Relaxed structures from a DFT study of the I2 stacking fault on (0001) in ZnO (P63mc)

They can include metastable forms and reference structures, such as a clean host or a free molecule. Learned potentials proposed many of the starting structures, and made any amorphous part.

The alloy (72 O and 72 Zn atoms), relaxed in r2SCAN:
144
Lattice="9.7068 -5.6042 0 0 11.2084 0 -1.6178 -0.934 15.6597" pbc="T T T"
Zn 4.853 -2.802 0.325
Zn 8.089 -2.802 0.325
Zn 0 0 0.325
Zn 3.236 0 0.325
Zn 6.471 0 0.325
Zn 1.618 2.802 0.325
Zn 4.853 2.802 0.325
Zn 8.089 2.802 0.325
Zn 0 5.604 0.325
Zn 3.236 5.604 0.325
Zn 6.471 5.604 0.325
Zn 1.618 8.406 0.325
O 4.853 -2.802 2.306
O 8.089 -2.802 2.306
O 0 0 2.306
O 3.236 0 2.306
O 6.471 0 2.306
O 1.618 2.802 2.306
O 4.853 2.802 2.306
O 8.089 2.802 2.306
O 0 5.604 2.306
O 3.236 5.604 2.306
O 6.471 5.604 2.306
O 1.618 8.406 2.306
Zn 8.089 -4.67 2.938
Zn 3.236 -1.868 2.938
Zn 6.471 -1.868 2.938
Zn 1.618 0.934 2.938
Zn 4.853 0.934 2.938
Zn 8.089 0.934 2.938
Zn 0 3.736 2.938
Zn 3.236 3.736 2.938
Zn 6.471 3.736 2.938
Zn 1.618 6.538 2.938
Zn 4.853 6.538 2.938
Zn 0 9.34 2.938
O 8.089 -4.67 4.914
O 3.235 -1.868 4.914
O 6.471 -1.868 4.914
O 1.617 0.934 4.914
O 4.853 0.934 4.914
O 8.089 0.934 4.914
O 0 3.736 4.914
O 3.235 3.736 4.914
O 6.471 3.736 4.914
O 1.617 6.538 4.914
O 4.853 6.538 4.914
O 0 9.34 4.914
Zn 4.853 -2.802 5.546
Zn 8.089 -2.802 5.546
Zn 0 0 5.546
Zn 3.235 0 5.546
Zn 6.471 0 5.546
Zn 1.618 2.802 5.546
Zn 4.853 2.802 5.546
Zn 8.089 2.802 5.546
Zn 0 5.604 5.546
Zn 3.235 5.604 5.546
Zn 6.471 5.604 5.546
Zn 1.618 8.406 5.546
O 4.853 -2.802 7.522
O 8.089 -2.802 7.522
O 0 0 7.522
O 3.236 0 7.522
O 6.471 0 7.522
O 1.618 2.802 7.522
O 4.853 2.802 7.522
O 8.089 2.802 7.522
O 0 5.604 7.522
O 3.236 5.604 7.522
O 6.471 5.604 7.522
O 1.618 8.406 7.522
Zn 8.089 -4.67 8.153
Zn 3.236 -1.868 8.153
Zn 6.471 -1.868 8.153
Zn 1.618 0.934 8.153
Zn 4.853 0.934 8.153
Zn 8.089 0.934 8.153
Zn 0 3.736 8.153
Zn 3.236 3.736 8.153
Zn 6.471 3.736 8.153
Zn 1.618 6.538 8.153
Zn 4.853 6.538 8.153
Zn 0 9.34 8.153
O 8.089 -4.67 10.129
O 3.236 -1.868 10.129
O 6.471 -1.868 10.129
O 1.618 0.934 10.129
O 4.853 0.934 10.129
O 8.089 0.934 10.129
O 0 3.736 10.129
O 3.236 3.736 10.129
O 6.471 3.736 10.129
O 1.618 6.538 10.129
O 4.853 6.538 10.129
O 0 9.34 10.129
Zn 4.853 -2.802 10.761
Zn 8.089 -2.802 10.761
Zn 0 0 10.761
Zn 3.236 0 10.761
Zn 6.471 0 10.761
Zn 1.618 2.802 10.761
Zn 4.853 2.802 10.761
Zn 8.089 2.802 10.761
Zn 0 5.604 10.761
Zn 3.236 5.604 10.761
Zn 6.471 5.604 10.761
Zn 1.618 8.406 10.761
O 4.854 -2.802 12.736
O 8.089 -2.802 12.736
O 0 0 12.736
O 3.236 0 12.736
O 6.472 0 12.736
O 1.618 2.802 12.736
O 4.854 2.802 12.736
O 8.089 2.802 12.736
O 0 5.604 12.736
O 3.236 5.604 12.736
O 6.472 5.604 12.736
O 1.618 8.407 12.736
Zn 8.089 -4.67 13.37
Zn 3.236 -1.868 13.37
Zn 6.472 -1.868 13.37
Zn 1.618 0.934 13.37
Zn 4.854 0.934 13.37
Zn 8.089 0.934 13.37
Zn 0 3.736 13.37
Zn 3.236 3.736 13.37
Zn 6.472 3.736 13.37
Zn 1.618 6.538 13.37
Zn 4.854 6.538 13.37
Zn 0 9.341 13.37
O 8.089 -4.67 15.35
O 3.236 -1.868 15.35
O 6.471 -1.868 15.35
O 1.618 0.934 15.35
O 4.853 0.934 15.35
O 8.089 0.934 15.35
O 0 3.736 15.35
O 3.236 3.736 15.35
O 6.471 3.736 15.35
O 1.618 6.538 15.35
O 4.853 6.538 15.35
O 0 9.34 15.35
